Relaxed structures from a DFT study of one Cd atom on free-standing graphene with a 21.8° tilt boundary of pentagons and heptagons

They can include metastable forms and reference structures, such as a clean host or a free molecule. Learned potentials proposed many of the starting structures, and made any amorphous part.

A slab (C96Cd), relaxed in r2SCAN+rVV10:
97
Lattice="13.051 0 0 0 19.346 0 0 0 14" pbc="T T F"
C 5.124 8.288 5.349
C 11.649 8.288 5.347
C 2.332 8.568 5.328
C 8.857 8.568 5.331
C 0.978 8.954 5.324
C 7.503 8.954 5.328
C 3.183 9.672 5.306
C 4.57 9.672 5.319
C 9.709 9.672 5.308
C 11.095 9.672 5.319
C 0.978 10.39 5.3
C 7.503 10.39 5.303
C 2.332 10.777 5.289
C 8.857 10.777 5.292
C 5.124 11.057 5.307
C 11.649 11.057 5.306
C 6.517 11.383 5.303
C 13.043 11.383 5.3
C 2.817 12.047 5.289
C 9.342 12.047 5.291
C 4.231 12.19 5.297
C 10.757 12.191 5.296
C 0.466 12.756 5.294
C 6.992 12.756 5.297
C 1.86 13.083 5.291
C 8.385 13.083 5.294
C 4.69 13.539 5.299
C 11.216 13.539 5.295
C 6.074 13.832 5.301
C 12.599 13.832 5.296
C 2.332 14.408 5.299
C 8.858 14.408 5.299
C 3.755 14.61 5.302
C 10.28 14.61 5.298
C 0.013 15.186 5.302
C 6.538 15.186 5.311
C 1.396 15.479 5.307
C 7.922 15.479 5.311
C 4.227 15.935 5.321
C 10.752 15.935 5.307
C 5.621 16.262 5.327
C 12.146 16.262 5.309
C 1.856 16.827 5.33
C 8.381 16.828 5.327
C 3.27 16.971 5.342
C 9.795 16.971 5.322
C 12.621 17.635 5.325
C 0.963 17.96 5.342
C 7.488 17.961 5.35
C 10.281 18.241 5.337
C 11.635 18.628 5.335
C 1.517 -0.001 5.375
C 2.903 -0.001 5.397
C 8.042 -0.001 5.369
C 9.429 0 5.36
C 5.109 0.717 5.406
C 11.635 0.718 5.357
C 3.755 1.104 5.416
C 10.281 1.104 5.371
C 0.963 1.385 5.382
C 7.488 1.384 5.39
C 6.095 1.71 5.403
C 12.621 1.711 5.373
C 3.27 2.374 5.414
C 9.795 2.375 5.392
C 1.856 2.518 5.401
C 8.381 2.518 5.397
C 5.621 3.083 5.41
C 12.146 3.083 5.39
C 4.227 3.41 5.412
C 10.752 3.41 5.396
C 1.396 3.866 5.4
C 7.922 3.866 5.404
C 0.013 4.159 5.395
C 6.538 4.159 5.405
C 3.755 4.735 5.403
C 10.28 4.735 5.398
C 2.332 4.937 5.399
C 8.858 4.937 5.4
C 6.074 5.513 5.396
C 12.599 5.514 5.389
C 4.69 5.806 5.392
C 11.216 5.806 5.388
C 1.86 6.262 5.383
C 8.385 6.262 5.385
C 0.466 6.589 5.376
C 6.991 6.589 5.38
C 4.231 7.154 5.369
C 10.757 7.155 5.368
C 2.817 7.298 5.362
C 9.342 7.298 5.364
C 6.517 7.962 5.354
C 13.043 7.962 5.351
C 6.095 17.635 5.353
C 3.755 18.241 5.378
C 5.109 18.627 5.382
Cd 11.629 0.079 8.711

A slab (C96Cd), relaxed in r2SCAN+rVV10:
97
Lattice="13.051 0 0 0 19.346 0 0 0 14" pbc="T T F"
C 0.001 4.159 5.344
C 3.743 4.735 5.344
C 10.268 4.735 5.34
C 2.321 4.937 5.338
C 8.846 4.936 5.34
C 6.062 5.513 5.338
C 12.588 5.513 5.33
C 4.679 5.806 5.333
C 11.204 5.806 5.328
C 1.848 6.261 5.32
C 8.374 6.261 5.323
C 0.454 6.589 5.319
C 6.98 6.589 5.324
C 4.219 7.154 5.319
C 10.745 7.154 5.317
C 2.805 7.297 5.308
C 9.331 7.297 5.31
C 6.506 7.962 5.317
C 13.031 7.962 5.313
C 5.112 8.287 5.319
C 11.638 8.287 5.316
C 2.32 8.568 5.297
C 8.845 8.568 5.3
C 0.966 8.954 5.305
C 7.492 8.954 5.309
C 3.171 9.672 5.306
C 4.558 9.672 5.32
C 9.697 9.672 5.308
C 11.084 9.672 5.318
C 0.966 10.39 5.319
C 7.492 10.39 5.322
C 2.32 10.777 5.32
C 8.845 10.777 5.323
C 5.112 11.057 5.339
C 11.638 11.057 5.337
C 6.506 11.383 5.343
C 13.031 11.383 5.339
C 2.805 12.047 5.347
C 9.331 12.047 5.348
C 1.505 -0.001 5.404
C 2.892 -0.001 5.427
C 8.031 -0.001 5.407
C 9.418 -0.001 5.405
C 5.097 0.717 5.418
C 11.623 0.718 5.38
C 3.743 1.104 5.415
C 10.269 1.104 5.386
C 0.951 1.385 5.38
C 7.476 1.384 5.393
C 6.083 1.71 5.395
C 12.609 1.711 5.366
C 3.258 2.374 5.385
C 9.784 2.374 5.372
C 1.844 2.518 5.372
C 8.37 2.517 5.375
C 5.609 3.083 5.373
C 12.135 3.083 5.354
C 4.215 3.41 5.367
C 10.741 3.41 5.354
C 1.385 3.866 5.35
C 7.91 3.865 5.357
C 6.527 4.158 5.355
C 4.219 12.19 5.354
C 10.745 12.19 5.352
C 0.454 12.755 5.359
C 6.98 12.755 5.364
C 1.848 13.083 5.365
C 8.374 13.083 5.368
C 4.679 13.538 5.376
C 11.204 13.538 5.371
C 6.062 13.831 5.381
C 12.588 13.831 5.374
C 2.321 14.408 5.385
C 8.846 14.408 5.387
C 3.743 14.609 5.391
C 10.268 14.609 5.387
C 0.001 15.186 5.387
C 6.527 15.186 5.399
C 1.385 15.479 5.394
C 7.91 15.479 5.401
C 4.215 15.934 5.411
C 10.741 15.934 5.398
C 5.609 16.262 5.413
C 12.135 16.262 5.394
C 1.844 16.827 5.407
C 8.37 16.827 5.41
C 3.258 16.97 5.423
C 9.784 16.97 5.41
C 6.083 17.635 5.421
C 12.609 17.634 5.392
C 0.951 17.96 5.4
C 7.476 17.961 5.413
C 3.743 18.241 5.438
C 10.269 18.241 5.409
C 5.097 18.627 5.432
C 11.623 18.627 5.394
Cd 12.451 0.031 8.703

A slab (C96Cd), relaxed in r2SCAN+rVV10:
97
Lattice="13.051 0 0 0 19.346 0 0 0 14" pbc="T T F"
C 13.025 11.392 5.347
C 2.799 12.057 5.338
C 9.324 12.057 5.338
C 4.213 12.2 5.338
C 10.739 12.2 5.334
C 0.448 12.765 5.324
C 6.974 12.765 5.331
C 1.842 13.092 5.321
C 8.367 13.092 5.324
C 4.672 13.548 5.322
C 11.198 13.548 5.314
C 6.056 13.841 5.321
C 12.581 13.841 5.31
C 2.314 14.417 5.308
C 8.84 14.417 5.312
C 3.737 14.619 5.311
C 10.262 14.619 5.306
C 6.52 15.196 5.316
C 13.046 15.196 5.299
C 1.378 15.489 5.302
C 7.904 15.489 5.314
C 4.209 15.944 5.313
C 10.734 15.944 5.301
C 5.603 16.271 5.32
C 12.128 16.272 5.299
C 1.838 16.837 5.31
C 8.363 16.837 5.321
C 3.252 16.98 5.317
C 9.777 16.98 5.313
C 6.077 17.644 5.336
C 12.602 17.645 5.312
C 0.945 17.971 5.322
C 7.47 17.97 5.34
C 3.737 18.25 5.337
C 10.263 18.25 5.327
C 5.091 18.637 5.349
C 11.616 18.637 5.33
C 1.499 0.009 5.351
C 2.886 0.009 5.356
C 8.024 0.009 5.36
C 9.411 0.009 5.353
C 5.091 0.727 5.376
C 11.616 0.727 5.362
C 3.737 1.113 5.381
C 10.263 1.113 5.374
C 0.945 1.394 5.377
C 7.47 1.393 5.387
C 6.077 1.719 5.394
C 12.602 1.719 5.382
C 3.252 2.384 5.401
C 9.777 2.384 5.4
C 1.838 2.527 5.399
C 8.363 2.527 5.405
C 5.603 3.092 5.413
C 12.128 3.092 5.406
C 4.209 3.419 5.417
C 10.734 3.419 5.414
C 1.378 3.875 5.416
C 7.904 3.875 5.421
C 6.52 4.168 5.423
C 13.046 4.168 5.417
C 3.736 4.744 5.426
C 10.262 4.744 5.425
C 2.314 4.946 5.425
C 8.84 4.946 5.428
C 6.056 5.522 5.427
C 12.581 5.523 5.422
C 4.672 5.816 5.426
C 11.198 5.816 5.424
C 1.842 6.271 5.424
C 8.367 6.271 5.427
C 0.448 6.599 5.42
C 6.974 6.599 5.423
C 4.213 7.164 5.418
C 10.739 7.164 5.417
C 2.799 7.307 5.419
C 9.324 7.307 5.42
C 6.499 7.971 5.409
C 13.025 7.971 5.405
C 5.106 8.297 5.403
C 11.632 8.297 5.4
C 2.313 8.578 5.404
C 8.839 8.578 5.406
C 0.96 8.964 5.395
C 7.485 8.964 5.398
C 3.165 9.682 5.385
C 4.552 9.682 5.382
C 9.691 9.682 5.385
C 11.077 9.682 5.38
C 0.96 10.4 5.368
C 7.485 10.4 5.371
C 2.313 10.786 5.362
C 8.839 10.786 5.364
C 5.106 11.067 5.358
C 11.632 11.067 5.353
C 6.499 11.392 5.352
Cd 0.233 16.787 8.701

A slab (C96Cd), relaxed in r2SCAN+rVV10:
97
Lattice="13.051 0 0 0 19.346 0 0 0 14" pbc="T T F"
C 2.898 -0.001 5.345
C 9.424 -0.001 5.321
C 11.629 0.718 5.323
C 10.275 1.104 5.324
C 10.275 18.24 5.324
C 11.629 18.626 5.324
C 1.511 -0.001 5.363
C 8.037 -0.001 5.364
C 5.103 0.717 5.364
C 3.75 1.104 5.356
C 0.957 1.385 5.381
C 7.483 1.384 5.393
C 6.089 1.709 5.4
C 12.615 1.711 5.37
C 3.264 2.374 5.401
C 9.79 2.374 5.386
C 1.85 2.518 5.412
C 8.376 2.517 5.414
C 5.615 3.082 5.439
C 12.141 3.083 5.419
C 4.221 3.41 5.446
C 10.747 3.41 5.432
C 4.221 15.934 5.438
C 10.747 15.934 5.426
C 5.615 16.261 5.432
C 12.141 16.261 5.415
C 1.85 16.826 5.407
C 8.376 16.826 5.409
C 3.264 16.969 5.395
C 9.79 16.969 5.383
C 6.089 17.634 5.396
C 12.615 17.633 5.369
C 0.957 17.959 5.379
C 7.483 17.96 5.39
C 3.75 18.24 5.354
C 5.103 18.627 5.363
C 1.391 3.865 5.46
C 7.917 3.865 5.466
C 0.007 4.158 5.469
C 6.533 4.158 5.48
C 3.749 4.734 5.498
C 10.275 4.734 5.493
C 2.327 4.936 5.504
C 8.852 4.936 5.505
C 6.069 5.512 5.528
C 12.594 5.512 5.521
C 4.685 5.805 5.538
C 11.21 5.805 5.533
C 1.854 13.083 5.549
C 4.685 13.538 5.529
C 11.21 13.538 5.525
C 6.069 13.831 5.519
C 12.594 13.831 5.513
C 2.327 14.407 5.495
C 8.852 14.407 5.497
C 3.749 14.609 5.489
C 10.275 14.609 5.485
C 0.007 15.185 5.461
C 6.533 15.185 5.471
C 1.391 15.478 5.452
C 7.917 15.478 5.458
C 1.854 6.261 5.557
C 8.38 6.26 5.559
C 0.461 6.588 5.563
C 6.986 6.588 5.567
C 4.226 7.153 5.583
C 10.751 7.153 5.58
C 2.812 7.296 5.599
C 9.337 7.296 5.598
C 6.512 7.961 5.603
C 13.038 7.961 5.6
C 5.119 8.286 5.603
C 11.644 8.286 5.6
C 2.326 8.567 5.643
C 8.852 8.567 5.642
C 0.972 8.954 5.635
C 7.498 8.954 5.636
C 3.178 9.672 5.65
C 4.564 9.672 5.623
C 9.703 9.672 5.648
C 11.09 9.672 5.621
C 0.972 10.39 5.634
C 7.498 10.39 5.635
C 2.326 10.777 5.641
C 8.852 10.777 5.641
C 5.119 11.057 5.599
C 11.644 11.057 5.597
C 6.512 11.383 5.598
C 13.038 11.383 5.596
C 2.812 12.047 5.593
C 9.337 12.047 5.593
C 4.226 12.19 5.576
C 10.751 12.191 5.574
C 0.461 12.755 5.556
C 6.986 12.756 5.56
C 8.38 13.083 5.552
Cd 12.131 0.093 8.679
